Relaxed structures from a DFT study of gaseous MoH; name: molybdenum monohydride

They can include metastable forms and fragments. An ion may have rearranged or come apart. Learned potentials proposed many of the starting structures.

The neutral form of MoH (1 H and 1 Mo atoms, sextet), relaxed in ωB97X-D3(BJ):
2
pbc="F F F"
Mo 0.859 -0.066 0.011
H -0.859 0.066 -0.011

The cation of MoH (1 H and 1 Mo atoms, charge +1, quintet), relaxed in ωB97X-D3(BJ):
2
pbc="F F F"
Mo 0.829 -0.079 0.015
H -0.829 0.079 -0.015

The anion of MoH (1 H and 1 Mo atoms, charge -1, quintet), relaxed in ωB97X-D3(BJ):
2
pbc="F F F"
Mo 0.88 -0.084 0.016
H -0.88 0.084 -0.016
